Relaxed structures: P4/mmm TaRu(101) on Cmcm TiSi2(010)

5 cells of TaRu(101) on 6 of TiSi2(010), with [1-2-1] along [20-1]; the film is strained by +4.9% and +3.9% in the plane and −4.9% along its normal. The learned potential PET-MAD placed the film on the substrate, for up to three pairs of terminations. DFT then relaxed up to 6 Å on each side of the interface, with the rest of the substrate held and the rest of the film rigid, and the same atoms of each slab alone.

The interface (30 Ru, 48 Si, 30 Ta and 24 Ti atoms), relaxed in r2SCAN+rVV10:
132
Lattice="7.0448 3.5634 0 -7.0448 7.1268 0 0 0 38.4" pbc="T T F"
Ti -0.003 0.891 7.132
Ti -3.526 4.454 7.132
Ti -0.003 4.454 7.132
Ti 3.519 4.454 7.132
Ti -3.525 8.017 7.132
Ti -0.003 8.017 7.132
Si -1.764 2.673 7.315
Si 1.758 2.673 7.315
Si 5.28 2.673 7.315
Si -5.287 6.236 7.315
Si -1.764 6.236 7.315
Si 1.758 6.236 7.315
Si -1.762 4.453 9.043
Si 1.76 4.453 9.043
Si 5.283 4.453 9.043
Si -5.284 8.016 9.043
Si -1.762 8.016 9.043
Si 1.76 8.016 9.043
Ti 0.001 2.67 9.711
Ti 3.523 2.67 9.711
Ti -3.522 6.234 9.711
Ti 0.001 6.234 9.711
Ti 3.523 6.234 9.711
Ti 0.001 9.797 9.711
Si 0 0.891 11.665
Si -1.761 2.673 11.672
Si 1.761 2.673 11.672
Si 5.284 2.673 11.672
Si -3.522 4.454 11.665
Si 0 4.454 11.665
Si 3.522 4.454 11.665
Si -5.284 6.236 11.672
Si -1.761 6.236 11.672
Si 1.761 6.236 11.672
Si -3.522 8.018 11.665
Si 0 8.018 11.665
Ti 1.761 0.891 13.652
Ti -1.761 4.454 13.652
Ti 1.761 4.454 13.652
Ti 5.284 4.454 13.652
Ti -1.761 8.018 13.652
Ti 1.761 8.018 13.652
Si 0.002 2.673 14.183
Si 3.536 2.67 14.239
Si -3.522 6.239 14.227
Si 0.004 6.234 14.24
Si 3.508 6.234 14.232
Si -0.004 9.797 14.24
Si 0.005 0.92 15.791
Si 0.005 4.418 15.803
Si -3.565 4.465 15.813
Si 3.518 4.453 15.832
Si -3.473 8.007 15.834
Si 0.002 8.021 15.834
Ti 1.832 2.646 16.379
Ti -1.834 2.689 16.363
Ti -1.73 6.204 16.38
Ti -5.302 6.262 16.406
Ti 5.312 2.724 16.518
Ti 1.739 6.195 16.48
Si 0.013 2.612 18.039
Si -3.471 6.232 18.302
Si -1.83 4.424 18.445
Si -1.674 8.024 18.431
Si 1.718 8.022 18.382
Si 3.539 2.597 18.522
Si 5.296 4.659 18.495
Si -0.05 6.182 18.478
Si 3.437 6.321 18.489
Si -5.162 7.983 18.503
Si 1.679 4.22 18.56
Si 0.106 9.889 18.554
Ru 0.077 8.017 20.195
Ta -0.228 2.841 20.513
Ta 5.312 3.015 20.532
Ta -3.841 4.865 20.543
Ta -3.24 7.659 20.476
Ru -1.016 5.309 20.554
Ru 4.358 5.57 20.589
Ru 2.542 3.262 20.7
Ta 1.659 5.819 20.671
Ru -5.975 7.251 20.702
Ru -0.93 1.22 22.647
Ta 1.68 1.739 22.65
Ta -1.331 6.677 22.601
Ta -2.43 3.843 22.678
Ru 0.538 4.22 22.68
Ta 0.153 9.442 22.656
Ta 3.302 4.737 22.823
Ru -4.136 6.436 22.832
Ru 1.533 7.186 22.827
Ru -2.689 9.255 22.81
Ta -0.703 2.873 24.697
Ta 0.683 5.65 24.79
Ru 2.218 3.221 24.933
Ta 5.055 3.691 24.856
Ta -4.88 5.023 24.874
Ru -6.206 7.486 24.915
Ta -3.431 7.907 24.898
Ru -0.645 8.209 24.921
Ru -2.183 5.474 24.952
Ru 3.406 6.214 25.026
Ru -1.384 1.481 27.03
Ta 1.433 1.838 27.03
Ru 4.252 2.193 27.03
Ta -2.793 3.976 27.03
Ru 0.025 4.331 27.03
Ta 2.842 4.689 27.03
Ru -4.202 6.469 27.03
Ta -1.385 6.827 27.03
Ru 1.434 7.182 27.03
Ta 0.025 9.677 27.03
Ru 0.664 0.445 29.184
Ru 2.073 3.296 29.184
Ru -2.153 5.434 29.184
Ru 3.482 6.146 29.184
Ru -0.745 8.284 29.184
Ta -0.737 2.936 29.251
Ta 4.898 3.649 29.251
Ta -4.964 5.074 29.251
Ta 0.672 5.787 29.251
Ta -3.555 7.925 29.251
Ru -1.464 1.515 31.198
Ru 4.172 2.228 31.198
Ru -0.055 4.366 31.198
Ru -4.282 6.504 31.198
Ru 1.354 7.216 31.198
Ta 1.38 1.885 31.33
Ta -2.847 4.023 31.33
Ta 2.789 4.736 31.33
Ta -1.438 6.874 31.33
Ta -0.029 9.725 31.33

The strained slab of P4/mmm TaRu(101) alone (30 Ru and 30 Ta atoms), relaxed in r2SCAN+rVV10:
60
Lattice="7.0448 3.5634 0 -7.0448 7.1268 0 0 0 24" pbc="T T F"
Ta -0.202 2.619 6.605
Ta 5.434 3.332 6.605
Ta -4.429 4.757 6.605
Ta 1.207 5.47 6.605
Ta -3.02 7.608 6.605
Ru 2.594 2.99 6.751
Ru -1.633 5.129 6.751
Ru 4.003 5.841 6.751
Ru -5.86 7.266 6.751
Ru -0.224 7.979 6.751
Ru -0.917 1.196 8.719
Ta 1.906 1.55 8.717
Ta -2.321 3.688 8.717
Ru 0.491 4.046 8.719
Ta 3.315 4.401 8.717
Ru -3.735 6.184 8.719
Ta -0.911 6.539 8.717
Ru 1.901 6.897 8.719
Ru -2.326 9.035 8.719
Ta 0.497 9.39 8.717
Ru 2.612 2.974 10.819
Ru -1.616 5.113 10.82
Ru 4.021 5.825 10.819
Ru -5.842 7.251 10.82
Ru -0.207 7.963 10.82
Ta -0.258 2.655 10.972
Ta 5.378 3.367 10.972
Ta -4.485 4.791 10.972
Ta 1.151 5.505 10.972
Ta -3.076 7.642 10.972
Ru -1.385 1.432 13.072
Ta 1.432 1.789 13.073
Ta -2.795 3.927 13.073
Ru 0.024 4.283 13.072
Ta 2.841 4.64 13.073
Ru -4.203 6.421 13.072
Ta -1.386 6.778 13.073
Ru 1.433 7.133 13.072
Ru -2.794 9.271 13.072
Ta 0.023 9.629 13.073
Ru 0.663 0.396 15.227
Ru 2.072 3.247 15.227
Ru -2.155 5.385 15.227
Ru 3.481 6.098 15.227
Ru -0.746 8.236 15.227
Ta -0.739 2.887 15.294
Ta 4.897 3.6 15.294
Ta -4.966 5.025 15.294
Ta 0.67 5.738 15.294
Ta -3.557 7.876 15.294
Ru 4.17 2.179 17.241
Ru -0.057 4.317 17.241
Ru 5.579 5.03 17.241
Ru -4.284 6.455 17.241
Ru 1.352 7.168 17.241
Ta 1.378 1.837 17.373
Ta -2.849 3.975 17.373
Ta 2.787 4.687 17.373
Ta -1.44 6.825 17.373
Ta -0.031 9.676 17.373

The interface (30 Ru, 48 Si, 30 Ta and 24 Ti atoms), relaxed in r2SCAN+rVV10:
132
Lattice="7.0448 3.5634 0 -7.0448 7.1268 0 0 0 38.4" pbc="T T F"
Si -1.761 4.452 6.869
Si 1.762 4.452 6.869
Si 5.284 4.452 6.869
Si -5.283 8.015 6.869
Si -1.761 8.015 6.869
Si 1.762 8.015 6.869
Ti 0 2.671 7.46
Ti 3.522 2.671 7.46
Ti -3.522 6.235 7.46
Ti 0 6.235 7.46
Ti 3.522 6.235 7.46
Ti 0 9.798 7.46
Si 0.002 0.893 9.412
Si -1.76 2.675 9.434
Si 1.763 2.675 9.434
Si 5.285 2.675 9.434
Si -3.52 4.457 9.412
Si 0.002 4.457 9.412
Si 3.525 4.457 9.412
Si -5.282 6.238 9.434
Si -1.76 6.238 9.434
Si 1.763 6.238 9.434
Si -3.52 8.02 9.412
Si 0.002 8.02 9.412
Ti 1.761 0.891 11.429
Ti -1.761 4.454 11.429
Ti 1.761 4.454 11.429
Ti 5.284 4.454 11.429
Ti -1.761 8.018 11.429
Ti 1.761 8.018 11.429
Si 0 2.673 12.001
Si 3.522 2.673 12.001
Si -3.522 6.236 12.001
Si 0 6.236 12.001
Si 3.522 6.236 12.001
Si 0 9.799 12.001
Si 0 0.891 13.577
Si -3.522 4.454 13.577
Si 0 4.454 13.577
Si 3.522 4.454 13.577
Si -3.522 8.018 13.577
Si 0 8.018 13.577
Ti -5.294 6.232 14.147
Ti -1.759 2.674 14.155
Ti 1.765 2.673 14.18
Ti 5.28 2.676 14.155
Ti -1.758 6.234 14.171
Ti 1.769 6.24 14.157
Si -3.541 6.22 16.139
Si 0.02 2.679 16.196
Si 3.518 2.667 16.212
Si -1.727 4.443 16.175
Si 1.791 4.465 16.182
Si 5.266 4.468 16.165
Si 0.029 6.244 16.162
Si 3.531 6.266 16.193
Si -5.292 7.997 16.177
Si -1.782 8.026 16.156
Si 1.747 8.028 16.181
Si -0.023 9.797 16.186
Ti -0.098 0.861 18.113
Ti -3.532 4.516 18.122
Ti -3.557 7.897 18.138
Ti -0.022 8.008 18.148
Ti 0.122 4.469 18.179
Ti 3.59 4.553 18.165
Si -1.723 6.216 18.171
Si 1.943 2.633 18.789
Si 5.124 2.64 19.005
Si -5.49 6.285 18.971
Si 1.838 6.288 18.971
Si -1.58 2.74 19.063
Ta 0.897 1.382 20.719
Ta 2.136 4.284 20.744
Ta -1.844 6.358 20.683
Ru 5.197 4.526 20.794
Ta 3.634 6.963 20.757
Ru 3.686 1.865 20.855
Ta -0.264 9.309 20.86
Ru -4.362 5.835 20.957
Ru 0.716 6.812 21.045
Ru -0.64 3.91 21.056
Ta -4.172 7.449 22.846
Ta 4.33 3.202 22.904
Ru 3.136 5.539 22.901
Ta -1.269 2.542 23.02
Ru 1.659 2.804 22.95
Ru -2.58 4.929 23.024
Ru -1.397 7.89 22.997
Ta 1.542 8.232 23.007
Ru -0.01 0.122 23.059
Ta 0.201 5.362 23.086
Ta 3.346 7.157 25.035
Ta 0.714 1.654 25.128
Ru 3.577 1.814 25.107
Ta 2.042 4.393 25.112
Ta -2.266 6.439 25.076
Ta -0.769 9.377 25.141
Ru 4.923 4.691 25.181
Ru -5.143 6.266 25.197
Ru 0.438 6.958 25.238
Ru -0.889 4.041 25.268
Ta -1.55 2.625 27.291
Ru 1.269 2.98 27.291
Ta 4.086 3.337 27.291
Ru 6.905 3.693 27.291
Ru -2.958 5.118 27.291
Ta -0.141 5.475 27.291
Ru 2.678 5.831 27.291
Ta -4.367 7.613 27.291
Ru -1.549 7.969 27.291
Ta 1.268 8.326 27.291
Ru 3.317 1.944 29.445
Ru -0.91 4.083 29.445
Ru 4.726 4.795 29.445
Ru -5.136 6.221 29.445
Ru 0.499 6.933 29.445
Ta 0.506 1.585 29.513
Ta 1.915 4.436 29.513
Ta -2.312 6.574 29.513
Ta 3.324 7.286 29.513
Ta -0.903 9.424 29.513
Ru 1.189 3.015 31.459
Ru 6.825 3.727 31.459
Ru -3.038 5.153 31.459
Ru 2.598 5.865 31.459
Ru -1.629 8.003 31.459
Ta -1.603 2.672 31.591
Ta 4.032 3.385 31.591
Ta -0.194 5.523 31.591
Ta -4.421 7.661 31.591
Ta 1.214 8.374 31.591

The interface (30 Ru, 48 Si, 30 Ta and 24 Ti atoms), relaxed in r2SCAN+rVV10:
132
Lattice="7.0448 3.5634 0 -7.0448 7.1268 0 0 0 38.4" pbc="T T F"
Si -0.004 0.892 7.033
Si -1.763 2.679 7.049
Si 1.759 2.679 7.049
Si 5.282 2.679 7.049
Si -3.527 4.456 7.033
Si -0.005 4.456 7.033
Si 3.518 4.456 7.033
Si -5.285 6.242 7.049
Si -1.763 6.242 7.049
Si 1.759 6.242 7.049
Si -3.527 8.019 7.033
Si -0.005 8.019 7.033
Ti 1.759 0.892 9.063
Ti -1.764 4.455 9.063
Ti 1.759 4.455 9.063
Ti 5.281 4.455 9.063
Ti -1.764 8.019 9.063
Ti 1.759 8.019 9.063
Si -0.003 2.674 9.55
Si 3.52 2.674 9.55
Si -3.525 6.238 9.55
Si -0.003 6.238 9.55
Si 3.52 6.238 9.55
Si -0.003 9.801 9.55
Si 0 0.89 11.167
Si -3.523 4.454 11.167
Si 0 4.454 11.167
Si 3.522 4.454 11.167
Si -3.523 8.017 11.167
Si 0 8.017 11.167
Ti -1.761 2.673 11.787
Ti 1.761 2.673 11.787
Ti 5.284 2.673 11.787
Ti -5.284 6.236 11.787
Ti -1.761 6.236 11.787
Ti 1.761 6.236 11.787
Si 1.762 0.891 13.79
Si 0.003 2.68 13.799
Si 3.519 2.675 13.793
Si -1.761 4.455 13.793
Si 1.764 4.464 13.783
Si 5.283 4.469 13.784
Si -3.524 6.228 13.801
Si 0.006 6.233 13.795
Si 3.519 6.242 13.793
Si -1.759 8.004 13.785
Si 1.76 8.008 13.787
Si 0.005 9.796 13.793
Ti -3.565 4.437 15.745
Ti 0.042 4.478 15.736
Ti 3.53 4.494 15.747
Ti 0.014 0.909 15.773
Ti -3.53 7.995 15.774
Ti 0.001 7.975 15.762
Si -1.758 9.798 16.258
Si 1.758 2.773 16.481
Si -5.283 6.138 16.488
Si -1.773 2.849 16.561
Si -1.737 6.067 16.574
Si 1.758 6.226 16.642
Si 5.266 4.42 17.846
Si -1.752 8.059 17.862
Si -5.281 8.011 17.955
Ti -0.027 2.563 18.408
Ti 3.527 2.669 18.361
Ti -3.477 6.337 18.422
Ti -0.017 9.799 18.397
Si 1.794 8.036 18.531
Si 1.718 4.449 18.621
Ti 3.549 6.202 18.555
Ti -0.045 6.29 18.601
Si -1.766 4.46 18.882
Ta 5.917 4.212 20.492
Ru -5.313 8.001 20.501
Ta -2.476 8.3 20.481
Ru 3.287 3.781 20.625
Ru 0.238 8.697 20.729
Ru -2.236 2.97 20.778
Ta 0.38 3.744 20.772
Ta -4.015 5.204 20.774
Ta 1.743 6.229 20.826
Ru -1.378 5.897 20.928
Ru 5.282 2.715 22.633
Ru -0.317 1.965 22.702
Ta 2.392 2.549 22.733
Ta -6.151 6.784 22.7
Ta 3.657 5.261 22.845
Ru -3.405 7.1 22.821
Ta -0.624 7.416 22.836
Ta -2.118 4.391 22.932
Ru 0.609 4.984 23.046
Ru 2.057 7.892 23.059
Ta 5.484 4.33 24.852
Ta -2.831 8.763 24.908
Ru 1.426 1.051 24.994
Ta -0.169 3.414 24.956
Ta -4.246 5.829 25.019
Ta 1.322 6.417 25.044
Ru -0.02 8.966 25.026
Ru -3.045 3.307 25.146
Ru 2.575 3.987 25.112
Ru -1.489 6.117 25.057
Ru -0.825 2.202 27.16
Ta 1.992 2.559 27.16
Ru 4.811 2.914 27.16
Ta -2.235 4.697 27.16
Ru 0.584 5.052 27.16
Ta 3.401 5.41 27.16
Ta -6.461 6.835 27.16
Ru -3.643 7.191 27.16
Ta -0.826 7.548 27.16
Ru 1.993 7.903 27.16
Ru 1.223 1.166 29.314
Ru -3.003 3.304 29.314
Ru 2.632 4.017 29.314
Ru -1.594 6.155 29.314
Ru -0.186 9.006 29.314
Ta -0.178 3.657 29.382
Ta 5.457 4.37 29.382
Ta -4.405 5.795 29.382
Ta 1.23 6.508 29.382
Ta -2.996 8.646 29.382
Ru -0.905 2.236 31.329
Ru 4.731 2.949 31.329
Ru 0.504 5.087 31.329
Ru -3.723 7.225 31.329
Ru 1.913 7.938 31.329
Ta 1.939 2.607 31.46
Ta -2.288 4.744 31.46
Ta 3.348 5.457 31.46
Ta -6.515 6.882 31.46
Ta -0.879 7.595 31.46
